Relaxed structures: P-43m Cu3NbSe4(110) on Fd-3m Si(100)

2 cells of Cu3NbSe4(110) on 6 of Si(100), with [1-10] along [011]; the film is strained by +2.5% and −3.4% in the plane and +1.0% along its normal. The learned potential PET-MAD placed the film on the substrate, for up to three pairs of terminations. DFT then relaxed up to 6 Å on each side of the interface, with the rest of the substrate held and the rest of the film rigid, and the same atoms of each slab alone.

The interface (36 Cu, 12 H, 12 Nb, 48 Se and 102 Si atoms), relaxed in r2SCAN+rVV10:
210
Lattice="7.6806 0 0 0 11.5209 0 0 0 61.44" pbc="T T F"
H 1.923 1.66 6.614
H 5.763 1.66 6.614
H 1.923 5.5 6.614
H 5.763 5.5 6.614
H 1.923 9.34 6.614
H 5.763 9.34 6.614
H 1.915 3.691 7.763
H 5.755 3.691 7.763
H 1.915 7.531 7.763
H 5.755 7.531 7.763
H 1.915 11.371 7.763
H 5.755 11.371 7.763
Si 1.92 2.223 7.987
Si 5.76 2.223 7.987
Si 1.92 6.063 7.987
Si 5.76 6.063 7.987
Si 1.92 9.904 7.987
Si 5.76 9.904 7.987
Si 3.839 1.896 9.278
Si 7.679 1.896 9.278
Si 3.839 5.736 9.278
Si 7.679 5.736 9.278
Si 3.839 9.576 9.278
Si 7.679 9.576 9.278
Si 0 3.818 10.635
Si 3.841 3.818 10.635
Si 0 7.658 10.635
Si 3.841 7.658 10.635
Si 0 11.498 10.635
Si 3.841 11.498 10.635
Si 1.92 0.002 11.991
Si 5.76 0.002 11.991
Si 1.92 3.842 11.991
Si 5.76 3.842 11.991
Si 1.92 7.683 11.991
Si 5.76 7.683 11.991
Si 1.92 1.92 13.345
Si 5.76 1.92 13.345
Si 1.92 5.76 13.345
Si 5.76 5.76 13.345
Si 1.92 9.601 13.345
Si 5.76 9.601 13.345
Si 0 1.92 14.703
Si 3.84 1.92 14.703
Si 0 5.76 14.703
Si 3.84 5.76 14.703
Si 0 9.601 14.703
Si 3.84 9.601 14.703
Si 0 0 16.061
Si 3.84 0 16.061
Si 0 3.84 16.061
Si 3.84 3.84 16.061
Si 0 7.681 16.061
Si 3.84 7.681 16.061
Si 1.92 0 17.419
Si 5.76 0 17.419
Si 1.92 3.84 17.419
Si 5.76 3.84 17.419
Si 1.92 7.681 17.419
Si 5.76 7.681 17.419
Si 1.92 1.92 18.776
Si 5.76 1.92 18.776
Si 1.92 5.76 18.776
Si 5.76 5.76 18.776
Si 1.92 9.601 18.776
Si 5.76 9.601 18.776
Si 0 1.92 20.134
Si 3.84 1.92 20.134
Si 0 5.76 20.134
Si 3.84 5.76 20.134
Si 0 9.601 20.134
Si 3.84 9.601 20.134
Si 0 0 21.492
Si 3.84 0 21.492
Si 0 3.84 21.492
Si 3.84 3.84 21.492
Si 0 7.681 21.492
Si 3.84 7.681 21.492
Si 1.92 0 22.85
Si 5.76 0 22.85
Si 1.92 3.84 22.85
Si 5.76 3.84 22.85
Si 1.92 7.681 22.85
Si 5.76 7.681 22.85
Si 1.92 1.92 24.207
Si 5.76 1.92 24.207
Si 1.92 5.76 24.207
Si 5.76 5.76 24.207
Si 1.92 9.601 24.207
Si 5.76 9.601 24.207
Si 7.675 1.871 25.521
Si 7.668 5.759 25.477
Si 0.015 9.633 25.497
Si 3.853 5.753 25.634
Si 3.848 9.613 25.647
Si 3.853 1.882 25.658
Si 7.648 7.687 26.746
Si 7.581 3.839 26.755
Si 7.68 11.493 26.905
Si 3.875 3.822 27.032
Si 3.886 7.681 27.028
Si 3.929 11.494 27.136
Si 1.781 3.823 28.142
Si 1.818 7.706 28.186
Si 5.872 3.788 28.349
Si 5.911 7.745 28.286
Si 1.87 11.485 28.359
Si 5.95 11.435 28.497
Si 0.914 5.765 29.09
Si 1.193 1.966 29.432
Si 6.344 5.768 29.547
Si 1.135 9.524 29.492
Si 6.473 1.927 29.701
Si 6.424 9.477 29.883
Cu 5.509 7.507 30.925
Se 3.003 2.928 30.953
Se 2.984 9.149 30.977
Cu 5.008 1.648 31.352
Se 0.934 5.999 32.79
Se 4.843 6.025 32.798
Nb 2.855 7.445 32.813
Cu 2.849 4.525 32.875
Se 0.828 0.138 32.994
Nb 2.779 1.55 32.981
Se 4.801 0.144 33.116
Cu 2.793 10.269 33.084
Cu 0.864 1.581 34.928
Se 2.769 3.105 34.877
Se 6.637 3.067 34.936
Cu 0.922 7.272 34.865
Cu 4.748 7.289 34.875
Se 2.829 8.736 34.916
Se 6.678 8.783 34.918
Cu 4.679 1.645 34.987
Se 0.948 0.164 36.912
Se 4.685 0.156 36.914
Nb 6.658 1.61 36.912
Cu 6.656 4.48 36.915
Se 0.948 5.924 36.912
Se 4.685 5.916 36.914
Nb 6.658 7.371 36.912
Cu 6.656 10.241 36.915
Cu 0.901 1.558 38.922
Cu 4.743 1.558 38.92
Se 2.824 3.039 38.94
Se 6.662 3.04 38.903
Cu 0.901 7.319 38.922
Cu 4.743 7.318 38.92
Se 2.824 8.8 38.94
Se 6.662 8.8 38.903
Se 0.844 0.156 40.93
Se 4.789 0.164 40.929
Nb 2.818 1.61 40.929
Cu 2.816 4.48 40.932
Se 0.844 5.916 40.93
Se 4.789 5.924 40.929
Nb 2.818 7.371 40.929
Cu 2.816 10.241 40.932
Cu 0.903 1.558 42.936
Cu 4.741 1.558 42.939
Se 2.822 3.04 42.919
Cu 0.903 7.318 42.936
Cu 4.741 7.319 42.939
Se 2.822 8.8 42.919
Se 6.664 3.039 42.956
Se 6.664 8.8 42.956
Se 0.948 0.164 44.945
Se 4.685 0.156 44.947
Nb 6.658 1.61 44.945
Cu 6.656 4.48 44.948
Se 0.948 5.924 44.945
Se 4.685 5.916 44.947
Nb 6.658 7.371 44.945
Cu 6.656 10.241 44.948
Se 6.662 3.04 46.935
Se 6.662 8.8 46.935
Cu 0.901 1.558 46.955
Cu 4.743 1.558 46.953
Se 2.824 3.039 46.972
Cu 0.901 7.319 46.955
Cu 4.743 7.318 46.953
Se 2.824 8.8 46.972
Se 0.844 0.156 48.963
Se 4.789 0.164 48.961
Nb 2.818 1.61 48.961
Cu 2.816 4.48 48.964
Se 0.844 5.916 48.963
Se 4.789 5.924 48.961
Nb 2.818 7.371 48.961
Cu 2.816 10.241 48.964
Cu 0.86 1.597 50.929
Se 2.811 3.041 50.945
Cu 0.86 7.358 50.929
Se 2.811 8.801 50.945
Cu 4.715 1.5 51.008
Se 6.605 3.014 51.031
Cu 4.715 7.261 51.008
Se 6.605 8.774 51.031
Se 1.008 0.141 52.857
Se 1.008 5.901 52.857
Se 4.726 0.142 53.01
Nb 6.65 1.592 53.026
Cu 6.696 4.473 52.987
Se 4.726 5.903 53.01
Nb 6.65 7.352 53.026
Cu 6.696 10.233 52.987
Cu 1.121 1.831 54.454
Cu 1.121 7.592 54.454
Se 6.937 3.09 54.978
Se 6.937 8.851 54.978

The strained slab of P-43m Cu3NbSe4(110) alone (36 Cu, 12 Nb and 48 Se atoms), relaxed in r2SCAN+rVV10:
96
Lattice="7.6806 0 0 0 11.5209 0 0 0 38.4" pbc="T T F"
Se 3.211 3.012 7.167
Se 3.207 8.773 7.167
Cu 5.057 1.703 7.649
Cu 5.054 7.466 7.647
Se 1.007 0.065 9.124
Nb 2.933 1.524 9.124
Se 1.007 5.824 9.124
Nb 2.933 7.284 9.124
Cu 2.986 4.397 9.163
Cu 2.984 10.157 9.164
Se 4.971 0.064 9.292
Se 4.972 5.827 9.29
Cu 1 1.427 11.128
Se 2.885 2.951 11.129
Cu 1 7.186 11.127
Se 2.884 8.711 11.129
Cu 4.806 1.522 11.206
Se 6.77 2.959 11.192
Cu 4.806 7.283 11.206
Se 6.77 8.72 11.192
Se 1.066 0.081 13.175
Se 4.803 0.073 13.177
Nb 6.776 1.528 13.175
Cu 6.774 4.398 13.178
Se 1.066 5.841 13.175
Se 4.803 5.833 13.177
Nb 6.776 7.288 13.175
Cu 6.774 10.158 13.178
Cu 1.018 1.476 15.185
Cu 4.861 1.475 15.183
Se 2.942 2.956 15.202
Se 6.78 2.957 15.165
Cu 1.018 7.236 15.185
Cu 4.861 7.236 15.183
Se 2.942 8.717 15.202
Se 6.78 8.717 15.165
Se 0.962 0.073 17.193
Se 4.906 0.081 17.191
Nb 2.935 1.528 17.191
Cu 2.934 4.398 17.194
Se 0.962 5.833 17.193
Se 4.906 5.841 17.191
Nb 2.935 7.288 17.191
Cu 2.934 10.158 17.194
Cu 1.021 1.475 19.199
Cu 4.859 1.476 19.201
Se 2.939 2.957 19.181
Se 6.782 2.956 19.219
Cu 1.021 7.236 19.199
Cu 4.859 7.236 19.201
Se 2.939 8.717 19.181
Se 6.782 8.717 19.219
Se 1.066 0.081 21.207
Se 4.803 0.073 21.209
Nb 6.776 1.528 21.207
Cu 6.774 4.398 21.21
Se 1.066 5.841 21.207
Se 4.803 5.833 21.209
Nb 6.776 7.288 21.207
Cu 6.774 10.158 21.21
Cu 1.018 1.476 23.218
Cu 4.861 1.475 23.215
Se 2.942 2.956 23.235
Se 6.78 2.957 23.198
Cu 1.018 7.236 23.218
Cu 4.861 7.236 23.215
Se 2.942 8.717 23.235
Se 6.78 8.717 23.198
Se 0.962 0.073 25.225
Se 4.906 0.081 25.224
Nb 2.935 1.528 25.224
Cu 2.934 4.398 25.227
Se 0.962 5.833 25.225
Se 4.906 5.841 25.224
Nb 2.935 7.288 25.224
Cu 2.934 10.158 25.227
Cu 0.978 1.515 27.192
Se 2.929 2.958 27.207
Cu 0.978 7.275 27.192
Se 2.929 8.719 27.207
Cu 4.833 1.417 27.27
Se 6.723 2.931 27.294
Cu 4.833 7.178 27.27
Se 6.723 8.692 27.294
Se 1.125 0.058 29.119
Se 1.125 5.819 29.119
Cu 6.814 4.39 29.25
Cu 6.814 10.151 29.25
Se 4.843 0.06 29.273
Nb 6.768 1.509 29.288
Se 4.843 5.82 29.273
Nb 6.768 7.27 29.288
Cu 1.239 1.748 30.716
Cu 1.239 7.509 30.716
Se 7.055 3.007 31.241
Se 7.055 8.768 31.241
